Relaxed structures from a DFT study of a Si dangling bond (backed by three Si) near the interface of Al2O3 on Si(001)

They can include metastable forms and reference structures, such as a clean host or a free molecule. Learned potentials proposed many of the starting structures, and made any amorphous part.

A reaction's end (Al54H5O93Si104, charge +1), relaxed in r2SCAN:
256
Lattice="10.8885 0 0 0 10.8885 0 0.0498 0.3116 31.9149" pbc="T T T"
O 1.468 4.242 0.03
O 4.045 7.085 0.109
Si 8.378 2.574 0.548
Si 0.251 5.289 0.524
Si 5.117 5.913 0.531
Si 6.016 10.422 0.486
Si 7.748 8.752 0.629
Si 10.706 0.431 0.675
Si 2.577 3.181 0.688
Si 3.051 8.247 0.71
Si 6.879 1.325 1.839
Si 1.397 6.951 1.807
Si 6.82 6.963 1.835
Si 1.445 1.54 1.95
Si 9.582 4.153 1.874
Si 9.506 9.683 1.875
Si 4.119 4.329 1.979
Si 4.326 9.668 1.995
Si 5.529 2.826 3.147
Si 2.856 0.145 3.226
Si 8.22 5.578 3.157
Si 0.046 8.302 3.169
Si 8.221 0.121 3.343
Si 0.024 2.84 3.321
Si 2.722 5.646 3.309
Si 5.556 8.256 3.368
Si 6.874 4.2 4.538
Si 1.435 9.659 4.543
Si 4.172 1.522 4.594
Si 1.402 4.231 4.642
Si 9.575 6.941 4.559
Si 9.585 1.479 4.681
Si 4.124 6.942 4.67
Si 6.898 9.625 4.703
Si 5.511 5.541 5.945
Si 0.091 0.102 5.965
Si 5.507 0.141 5.985
Si 2.791 2.858 5.965
Si 8.212 2.872 5.973
Si 0.039 5.596 5.97
Si 2.765 8.322 5.975
Si 8.263 8.263 6.011
Si 1.434 1.479 7.328
Si 6.875 1.497 7.348
Si 4.159 4.204 7.326
Si 9.579 4.224 7.335
Si 1.421 6.946 7.336
Si 6.866 6.899 7.333
Si 9.634 9.633 7.344
Si 4.132 9.665 7.338
Si 2.776 0.121 8.707
Si 8.264 0.119 8.68
Si 0.054 2.841 8.681
Si 5.509 2.858 8.7
Si 2.802 5.572 8.674
Si 8.229 5.563 8.713
Si 0.078 8.285 8.726
Si 5.502 8.282 8.68
Si 4.147 1.486 10.033
Si 1.425 4.213 10.019
Si 6.896 9.639 10.021
Si 9.596 1.48 10.08
Si 6.877 4.205 10.076
Si 4.155 6.918 10.064
Si 9.585 6.934 10.072
Si 1.418 9.655 10.091
Si 5.557 0.145 11.348
Si 2.775 2.844 11.37
Si 8.204 2.813 11.45
Si 0.062 5.549 11.402
Si 5.56 5.589 11.442
Si 2.777 8.267 11.417
Si 8.229 8.293 11.438
Si 0.047 0.116 11.476
Si 4.247 9.628 12.647
Si 4.187 4.159 12.696
Si 6.853 1.442 12.837
Si 1.478 1.47 12.781
Si 9.577 4.192 12.762
Si 1.39 6.91 12.78
Si 6.95 6.914 12.857
Si 9.535 9.658 12.852
Si 2.844 5.518 13.998
Si 2.945 10.97 14.011
Si 5.572 8.38 14.101
Si 0.049 2.834 14.156
Si 5.474 2.83 14.154
Si 10.869 8.243 14.167
Si 8.312 5.526 14.252
Si 8.153 10.985 14.297
Si 4.146 6.983 15.252
Si 1.466 9.686 15.276
Si 1.47 4.24 15.389
Si 6.81 4.186 15.527
Si 4.122 1.462 15.552
Si 9.409 1.62 15.622
Si 9.566 6.949 15.717
Si 6.74 9.664 15.743
Si 0.572 0.768 16.037
Si 2.239 2.372 16.58
Si 5.63 5.864 16.64
Si 2.681 8.171 16.61
Si 0.505 5.848 16.761
Si 5.568 0.425 17.124
Si 7.881 2.762 17.092
O 1.576 7.056 17.127
Si 7.888 8.066 17.073
O 6.8 6.838 17.304
H 10.432 8.971 17.346
O 6.926 1.4 17.532
H 4.822 5.284 17.731
H 0.067 9.351 17.72
O 3.573 8.781 17.794
O 2.213 2.341 18.232
O 0.421 5.081 18.202
O 8.251 3.387 18.499
O 8.359 8.717 18.463
O 5.169 0.368 18.757
O 1.365 10.123 19.183
Al 1.62 0.914 19.327
Al 1.022 3.673 19.254
Al 6.989 0.896 19.449
Al 3.752 8.277 19.444
O 8.748 0.614 19.596
O 0.296 2.08 19.604
O 2.481 4.692 19.587
O 5.443 7.654 19.558
O 5.402 4.732 19.812
Al 1.148 6.088 19.766
O 7.912 5.642 19.873
Al 6.25 6.188 20.011
O 2.226 7.534 19.951
Al 8.595 9.642 19.968
O 10.676 7.242 20.089
Al 7.606 3.807 20.182
O 6.553 2.318 20.329
Al 0.828 8.837 20.325
O 6.868 10.191 20.384
O 2.882 1.042 20.544
Al 4.432 11.085 20.461
Al 9.813 1.614 20.608
Al 3.893 4.452 20.572
O 0.25 4.712 20.57
Al 9.113 6.656 20.721
O 4.261 9.388 20.724
O 10.141 9.65 20.799
Al 6.015 8.686 21.019
O 8.067 8.129 21.117
O 9.058 3.142 21.16
O 4.128 3.06 21.623
O 6.068 6.686 21.756
O 5.2 0.752 21.958
O 10.642 0.955 22.002
O 3.392 5.529 21.986
Al 2.817 1.936 22.084
Al 5.836 2.521 22.086
O 6.921 4.087 22.051
O 1.377 9.255 22.078
Al 10.44 4.451 22.157
O 9.08 5.704 22.241
O 1.521 3.147 22.35
Al 10.628 10.061 22.507
Al 4.635 6.494 22.751
O 6.209 9.154 22.773
O 7.359 1.688 22.903
Al 8.208 8.467 22.919
Al 6.663 10.946 22.919
Al 8.325 3.132 22.978
Al 2.172 4.668 22.974
O 0.718 5.628 23.052
Al 7.225 5.592 23.115
O 10 8.325 23.176
O 8.357 10.245 23.24
O 2.172 0.921 23.346
O 3.968 7.986 23.268
O 10.07 3.175 23.443
Al 2.421 8.814 23.395
Al 0.419 1.806 23.519
O 5.293 2.752 23.967
O 5.486 5.583 23.963
Al 10.904 7.013 23.955
O 7.651 7.161 23.968
O 10.731 10.868 24.22
O 7.951 4.358 24.312
Al 4.978 9.2 24.293
O 2.997 4.139 24.413
O 5.748 10.85 24.521
O 1.459 7.882 24.562
Al 4.753 4.227 24.711
O 3.21 9.796 24.711
Al 9.126 10.522 24.837
Al 2.168 0.476 25.104
Al 5.09 1.448 25.102
O 1.047 2.078 25.301
O 10.248 6.171 25.356
Al 8.869 5.073 25.601
O 3.461 1.607 25.714
Al 7.397 7.696 25.665
O 5.704 8.299 25.653
O 8.544 9.077 25.686
Al 2.313 3.193 25.86
O 8.567 0.644 26.188
Al 1.995 8.456 26.196
O 7.715 6.104 26.449
O 1.434 10.242 26.424
O 4.487 4.368 26.485
O 1.847 4.942 26.521
O 5.89 2.054 26.567
O 9.874 4.236 26.816
O 3.464 7.456 26.76
Al 0.281 5.755 26.915
Al 3.377 5.722 27.067
Al 7.363 1.396 27.186
O 0.797 7.535 27.174
Al 5.177 8.123 27.421
Al 8.231 9.771 27.361
O 2.728 2.921 27.744
Al 4.726 2.885 27.679
O 7.265 8.298 27.668
Al 0.412 10.874 27.742
Al 9.681 2.993 28.005
O 9.94 9.735 27.952
O 7.97 2.664 28.194
Al 7.619 6.598 28.177
O 7.053 10.902 28.209
O 10.623 1.531 28.341
O 5.66 6.564 28.272
O 4.683 9.441 28.38
O 9.445 6.891 28.528
Al 10.644 8.143 28.479
O 0.527 5.235 28.68
O 4.434 1.369 28.768
Al 2.705 1.553 28.945
Al 1.912 4.204 28.913
O 3.316 5.298 28.851
O 1.807 10.946 28.925
O 5.603 3.794 28.955
Al 5.457 10.769 29.117
O 7.966 5.237 29.304
Al 5.004 5.416 29.418
Al 7.282 3.652 29.542
Al 9.822 5.419 29.623
O 9.921 3.525 29.694
O 1.654 2.692 29.911
O 0.575 8.586 29.879
Al 10.856 2.076 30.184
Al 1.419 9.942 30.368
O 5.713 10.925 30.836
O 0.406 0.425 31.028
O 5.538 5.55 31.035
O 7.541 3.165 31.161
O 10.307 6.02 31.173
H 8.219 8.683 31.162
H 3.449 2.872 31.527
O 2.634 9.612 31.5
O 9.794 1.978 31.883

A reaction's end (Al54H5O93Si104, charge +1), relaxed in HSE06:
256
Lattice="10.8885 0 0 0 10.8885 0 0.0498 0.3116 31.9149" pbc="T T T"
O 1.429 4.229 0.082
O 4.013 7.087 0.133
Si 0.222 5.288 0.542
Si 5.092 5.922 0.539
Si 5.994 10.424 0.505
Si 8.365 2.579 0.554
Si 10.686 0.452 0.686
Si 2.543 3.18 0.726
Si 3.021 8.246 0.733
Si 7.722 8.763 0.665
Si 6.857 1.335 1.843
Si 1.366 6.953 1.823
Si 9.546 4.166 1.888
Si 6.785 6.975 1.855
Si 9.483 9.703 1.892
Si 1.411 1.549 1.986
Si 4.097 4.339 1.99
Si 4.296 9.677 2.006
Si 2.829 0.152 3.244
Si 5.506 2.836 3.154
Si 8.187 5.591 3.171
Si 0.02 8.315 3.179
Si 10.877 2.86 3.336
Si 2.698 5.656 3.318
Si 8.194 0.139 3.352
Si 5.526 8.271 3.381
Si 6.842 4.214 4.548
Si 4.146 1.539 4.601
Si 1.371 4.248 4.649
Si 9.544 6.959 4.564
Si 1.404 9.67 4.555
Si 9.548 1.503 4.69
Si 4.091 6.959 4.678
Si 6.869 9.645 4.708
Si 5.479 5.56 5.947
Si 0.057 0.124 5.961
Si 5.479 0.161 5.988
Si 2.76 2.875 5.966
Si 8.178 2.892 5.983
Si 0.009 5.616 5.971
Si 2.735 8.337 5.983
Si 8.233 8.284 6.013
Si 1.403 1.495 7.323
Si 4.122 4.228 7.322
Si 9.548 4.246 7.335
Si 6.836 6.921 7.33
Si 1.385 6.967 7.338
Si 4.104 9.684 7.339
Si 9.593 9.67 7.339
Si 6.835 1.522 7.354
Si 2.747 0.14 8.701
Si 8.22 0.146 8.686
Si 0.024 2.855 8.669
Si 5.466 2.886 8.695
Si 2.768 5.596 8.672
Si 8.197 5.589 8.706
Si 0.044 8.328 8.704
Si 5.476 8.305 8.676
Si 4.109 1.51 10.028
Si 1.393 4.224 10.006
Si 9.553 6.985 10.037
Si 6.852 9.666 10.034
Si 9.561 1.506 10.074
Si 6.839 4.229 10.061
Si 4.132 6.941 10.056
Si 1.389 9.674 10.082
Si 0.029 5.6 11.333
Si 5.505 0.177 11.36
Si 2.736 2.854 11.369
Si 8.17 2.855 11.428
Si 5.529 5.614 11.432
Si 2.756 8.292 11.406
Si 8.198 8.318 11.428
Si 0.019 0.136 11.455
Si 4.161 4.17 12.678
Si 9.521 4.305 12.688
Si 1.391 6.891 12.736
Si 4.162 9.687 12.675
Si 1.369 1.541 12.782
Si 6.829 1.476 12.823
Si 6.889 6.972 12.849
Si 9.52 9.677 12.834
Si 2.848 0.172 14.038
Si 10.827 2.965 14.035
Si 2.823 5.503 13.997
Si 5.455 2.865 14.149
Si 10.86 8.203 14.1
Si 5.52 8.434 14.102
Si 8.261 5.577 14.219
Si 8.142 11.018 14.263
Si 4.158 6.955 15.245
Si 1.554 9.526 15.219
Si 1.43 4.19 15.357
Si 9.42 1.727 15.475
Si 6.808 4.21 15.529
Si 4.132 1.468 15.556
Si 9.597 6.929 15.685
Si 6.768 9.683 15.72
H 0.246 10.192 15.898
Si 0.373 0.794 16.463
Si 2.221 2.31 16.566
Si 2.699 8.076 16.642
Si 5.691 5.913 16.652
Si 0.508 5.788 16.768
Si 7.981 8.108 17.026
Si 5.608 0.427 17.107
Si 7.911 2.759 17.051
O 1.56 7.006 17.152
O 6.86 6.915 17.264
O 6.968 1.39 17.506
H 0.132 0.288 17.834
H 4.907 5.373 17.777
O 3.59 8.701 17.807
O 2.182 2.333 18.217
O 0.432 5.028 18.209
O 8.534 8.764 18.382
O 8.279 3.365 18.468
O 5.195 0.378 18.727
Al 1.63 0.856 19.333
Al 1.053 3.635 19.274
O 1.464 10.045 19.258
Al 7.037 0.889 19.425
Al 3.753 8.254 19.471
O 8.793 0.608 19.604
O 2.5 4.662 19.604
O 5.449 7.611 19.606
O 0.346 2.05 19.671
O 5.404 4.71 19.823
Al 1.167 6.051 19.775
O 7.923 5.615 19.869
Al 8.65 9.629 19.937
O 2.251 7.481 19.992
Al 6.262 6.149 20.063
O 10.697 7.206 20.096
Al 7.645 3.779 20.162
O 6.587 2.302 20.312
O 6.912 10.159 20.297
Al 4.464 0.206 20.429
Al 0.858 8.788 20.359
O 2.917 1.049 20.522
Al 9.839 1.596 20.638
Al 3.907 4.428 20.594
O 0.275 4.682 20.582
Al 9.129 6.629 20.717
O 4.299 9.4 20.695
O 10.173 9.625 20.809
Al 6.044 8.706 20.982
O 8.086 8.109 21.087
O 9.078 3.125 21.156
O 4.151 3.032 21.636
O 6.114 6.626 21.798
O 5.253 0.731 21.925
O 10.644 0.924 22.032
O 3.418 5.5 22.013
Al 2.831 1.913 22.078
Al 5.868 2.501 22.076
O 6.944 4.06 22.052
O 1.387 9.21 22.109
Al 10.458 4.441 22.164
O 9.098 5.685 22.236
O 1.547 3.124 22.37
Al 10.647 10.031 22.523
O 6.235 9.143 22.74
Al 4.665 6.468 22.77
O 7.383 1.673 22.905
Al 8.217 8.446 22.9
Al 6.685 10.934 22.924
Al 8.343 3.122 22.971
Al 2.189 4.646 22.99
O 0.736 5.609 23.06
Al 7.236 5.573 23.113
O 10.008 8.3 23.181
O 8.369 10.22 23.247
O 2.185 0.891 23.335
O 3.994 7.97 23.261
O 10.089 3.158 23.434
Al 2.439 8.777 23.413
Al 0.441 1.79 23.519
O 5.311 2.728 23.972
O 5.502 5.559 23.988
Al 10.919 6.995 23.959
O 7.665 7.148 23.962
O 10.75 10.832 24.239
O 7.979 4.348 24.306
Al 4.991 9.181 24.285
O 3.007 4.133 24.438
O 5.749 10.829 24.502
O 1.478 7.85 24.577
Al 4.768 4.198 24.717
O 3.22 9.767 24.713
Al 9.141 10.486 24.842
Al 2.172 0.447 25.095
Al 5.1 1.424 25.101
O 1.067 2.054 25.294
O 10.275 6.148 25.361
Al 8.889 5.062 25.599
O 5.718 8.288 25.646
O 3.47 1.576 25.694
Al 7.408 7.68 25.657
O 8.561 9.047 25.689
Al 2.342 3.153 25.861
O 8.554 0.598 26.191
Al 2.012 8.435 26.208
O 7.736 6.095 26.441
O 1.459 10.223 26.439
O 4.509 4.34 26.489
O 5.893 2.016 26.575
O 1.865 4.897 26.579
O 9.884 4.22 26.815
O 3.482 7.433 26.759
Al 0.292 5.741 26.926
Al 3.412 5.701 27.07
Al 7.368 1.367 27.197
O 0.813 7.516 27.184
Al 5.201 8.109 27.421
Al 8.24 9.756 27.354
O 2.764 2.882 27.731
Al 4.746 2.864 27.692
O 7.269 8.282 27.66
Al 0.428 10.859 27.752
O 9.951 9.724 27.937
Al 9.687 2.981 28.003
O 7.979 2.646 28.185
Al 7.632 6.584 28.167
O 7.068 10.88 28.227
O 10.633 1.522 28.335
O 5.673 6.543 28.264
O 4.706 9.422 28.383
O 9.452 6.884 28.529
Al 10.649 8.136 28.476
O 0.526 5.225 28.686
O 4.449 1.353 28.788
Al 1.923 4.195 28.838
O 3.337 5.274 28.843
O 1.811 10.948 28.944
Al 2.721 1.545 28.956
O 5.622 3.78 28.963
Al 5.469 10.747 29.131
O 7.978 5.225 29.293
Al 5.02 5.402 29.42
Al 7.305 3.639 29.538
Al 9.828 5.41 29.623
O 9.917 3.513 29.689
O 1.664 2.706 29.881
O 0.559 8.609 29.873
Al 10.874 2.082 30.177
Al 1.403 9.952 30.386
O 5.708 10.904 30.851
O 0.405 0.449 31.044
O 5.52 5.57 31.042
O 7.541 3.171 31.164
O 10.298 6.008 31.177
H 8.197 8.691 31.202
O 2.598 9.607 31.527
H 3.392 2.852 31.563
O 9.785 1.994 31.896

A reaction's end (Al54H5O93Si104, charge +1), relaxed in HSE06:
256
Lattice="10.8885 0 0 0 10.8885 0 0.0498 0.3116 31.9149" pbc="T T T"
O 1.434 4.233 0.06
O 4.018 7.083 0.122
Si 0.224 5.288 0.531
Si 5.094 5.917 0.533
Si 5.993 10.424 0.496
Si 8.363 2.575 0.551
Si 10.687 0.446 0.687
Si 2.545 3.185 0.717
Si 3.024 8.24 0.723
Si 7.724 8.766 0.658
Si 6.858 1.333 1.841
Si 1.369 6.953 1.818
Si 6.789 6.974 1.846
Si 9.551 4.165 1.88
Si 9.484 9.702 1.893
Si 1.415 1.551 1.978
Si 4.099 4.339 1.987
Si 4.296 9.676 1.996
Si 2.835 0.156 3.237
Si 5.511 2.838 3.152
Si 8.194 5.593 3.164
Si 0.026 8.316 3.177
Si 10.882 2.862 3.331
Si 2.703 5.659 3.316
Si 8.198 0.141 3.352
Si 5.53 8.273 3.373
Si 6.85 4.218 4.545
Si 4.152 1.54 4.598
Si 1.377 4.25 4.646
Si 9.55 6.96 4.561
Si 1.412 9.675 4.552
Si 9.556 1.505 4.689
Si 4.098 6.963 4.677
Si 6.873 9.645 4.705
Si 5.489 5.565 5.946
Si 0.069 0.131 5.962
Si 5.486 0.164 5.987
Si 2.768 2.88 5.964
Si 8.187 2.897 5.982
Si 0.017 5.62 5.971
Si 2.743 8.344 5.983
Si 8.242 8.288 6.01
Si 1.413 1.504 7.327
Si 4.132 4.231 7.32
Si 9.558 4.252 7.338
Si 6.846 6.926 7.331
Si 1.395 6.971 7.338
Si 4.111 9.693 7.341
Si 9.607 9.672 7.335
Si 6.846 1.525 7.352
Si 2.758 0.153 8.707
Si 8.239 0.151 8.68
Si 0.037 2.869 8.677
Si 5.477 2.89 8.694
Si 2.78 5.599 8.672
Si 8.209 5.597 8.71
Si 0.056 8.332 8.707
Si 5.485 8.313 8.675
Si 4.124 1.521 10.039
Si 1.41 4.236 10.02
Si 9.571 6.987 10.047
Si 6.871 9.672 10.024
Si 9.577 1.512 10.074
Si 6.85 4.234 10.06
Si 4.139 6.948 10.055
Si 1.399 9.684 10.085
Si 5.533 0.183 11.353
Si 2.75 2.865 11.386
Si 8.184 2.863 11.424
Si 0.056 5.619 11.358
Si 5.537 5.621 11.429
Si 2.771 8.304 11.407
Si 8.21 8.326 11.426
Si 0.035 0.148 11.461
Si 4.165 4.2 12.696
Si 9.548 4.295 12.689
Si 4.195 9.693 12.661
Si 1.407 1.528 12.8
Si 6.84 1.491 12.823
Si 1.393 6.944 12.767
Si 6.904 6.969 12.843
Si 9.52 9.693 12.83
Si 10.843 2.946 14.045
Si 2.832 5.55 14.017
Si 2.875 11.009 14.043
Si 5.463 2.874 14.148
Si 10.873 8.281 14.133
Si 5.538 8.432 14.097
Si 8.283 5.574 14.204
Si 8.159 0.155 14.263
Si 1.439 4.207 15.341
Si 4.189 6.979 15.29
Si 1.448 9.671 15.317
Si 4.122 1.487 15.544
Si 9.505 1.66 15.518
Si 6.858 4.185 15.518
Si 9.601 6.952 15.652
Si 6.783 9.689 15.706
Si 0.511 0.634 16.354
Si 2.183 2.318 16.535
Si 5.74 5.891 16.639
Si 2.649 8.126 16.586
Si 0.497 5.803 16.733
Si 7.963 2.718 17.047
Si 7.999 8.108 17.009
Si 5.604 0.436 17.078
O 1.556 7.011 17.129
O 6.892 6.905 17.268
O 6.969 1.375 17.516
H 0.228 0.396 17.808
H 4.968 5.342 17.77
O 3.337 8.813 17.901
O 2.161 2.383 18.214
O 0.406 5.059 18.196
O 8.549 8.746 18.383
O 8.292 3.329 18.481
H 2.036 9.603 18.575
O 5.177 0.36 18.712
Al 1.588 0.936 19.236
Al 1.007 3.641 19.23
O 1.427 10.005 19.239
Al 7.009 0.867 19.405
O 5.436 7.581 19.529
Al 3.759 8.17 19.473
O 8.766 0.585 19.62
O 2.455 4.668 19.603
O 0.305 2.054 19.67
O 5.358 4.68 19.821
Al 1.126 6.022 19.751
O 7.889 5.586 19.863
Al 8.632 9.612 19.926
Al 6.225 6.114 20.018
O 2.207 7.474 20.002
Al 7.629 3.748 20.148
O 10.664 7.173 20.13
O 6.567 2.279 20.306
O 6.884 10.124 20.287
Al 4.448 11.05 20.402
O 2.855 0.965 20.475
Al 0.799 8.682 20.453
Al 9.802 1.589 20.638
Al 3.861 4.397 20.58
O 0.222 4.661 20.559
Al 9.085 6.593 20.718
O 4.279 9.347 20.677
O 10.181 9.62 20.784
Al 6.039 8.651 20.976
O 8.077 8.092 21.084
O 9.049 3.113 21.167
O 4.099 2.979 21.591
O 6.059 6.659 21.742
O 5.218 0.701 21.9
O 10.619 0.912 22.022
Al 2.776 1.866 22.034
O 6.907 4.048 22.043
O 3.393 5.472 22.002
Al 5.83 2.479 22.054
O 1.361 9.198 22.116
Al 10.426 4.41 22.151
O 9.06 5.657 22.237
O 1.51 3.099 22.348
Al 10.599 10.032 22.53
Al 4.634 6.456 22.746
O 6.224 9.123 22.734
O 7.35 1.653 22.887
Al 8.194 8.428 22.899
Al 6.66 10.913 22.896
Al 8.308 3.102 22.97
Al 2.158 4.618 22.975
O 0.708 5.589 23.041
Al 7.218 5.548 23.112
O 9.99 8.279 23.163
O 8.367 10.21 23.211
O 2.154 0.864 23.318
O 3.968 7.957 23.251
O 10.058 3.137 23.435
Al 2.42 8.768 23.422
Al 0.412 1.774 23.52
O 5.281 2.716 23.943
O 5.481 5.543 23.952
Al 10.899 6.973 23.953
O 7.635 7.127 23.951
O 10.715 10.827 24.233
O 7.947 4.324 24.306
Al 4.975 9.169 24.276
O 2.985 4.112 24.416
O 5.735 10.818 24.483
O 1.455 7.837 24.572
Al 4.743 4.186 24.696
O 3.209 9.762 24.702
Al 9.104 10.488 24.829
Al 2.162 0.44 25.089
Al 5.086 1.415 25.083
O 1.054 2.041 25.281
O 10.249 6.129 25.35
Al 8.866 5.039 25.596
O 5.691 8.269 25.635
O 3.456 1.569 25.682
Al 7.382 7.663 25.652
O 8.52 9.044 25.659
Al 2.323 3.149 25.853
O 8.525 0.599 26.173
Al 1.984 8.418 26.211
O 7.713 6.076 26.431
O 1.44 10.209 26.427
O 4.484 4.332 26.468
O 1.844 4.895 26.542
O 5.877 2.016 26.554
O 9.866 4.2 26.807
O 3.457 7.422 26.755
Al 0.273 5.72 26.917
Al 3.383 5.687 27.06
Al 7.346 1.362 27.189
O 0.785 7.499 27.173
Al 8.213 9.746 27.336
Al 5.176 8.095 27.414
O 7.254 8.265 27.638
O 2.74 2.88 27.725
Al 4.727 2.857 27.678
Al 0.41 10.842 27.75
O 9.925 9.709 27.908
Al 9.671 2.964 28.004
O 7.96 2.634 28.184
Al 7.613 6.568 28.16
O 7.045 10.868 28.207
O 10.613 1.503 28.333
O 5.655 6.533 28.256
O 4.691 9.412 28.374
O 9.433 6.866 28.516
Al 10.622 8.124 28.463
O 0.515 5.208 28.672
O 4.432 1.343 28.768
O 3.318 5.264 28.834
Al 2.704 1.534 28.946
O 5.603 3.772 28.949
Al 1.907 4.181 28.865
O 1.799 10.936 28.931
Al 5.452 10.738 29.126
O 7.963 5.211 29.284
Al 5.001 5.394 29.415
Al 7.283 3.629 29.537
Al 9.815 5.397 29.619
O 9.909 3.502 29.682
O 0.538 8.616 29.848
O 1.65 2.687 29.882
Al 10.856 2.067 30.184
Al 1.394 9.944 30.379
O 5.704 10.906 30.84
O 0.4 0.436 31.042
O 5.512 5.56 31.032
O 7.537 3.162 31.158
O 10.301 6.005 31.161
H 8.203 8.698 31.194
H 3.396 2.863 31.549
O 2.599 9.588 31.503
O 9.784 1.987 31.886
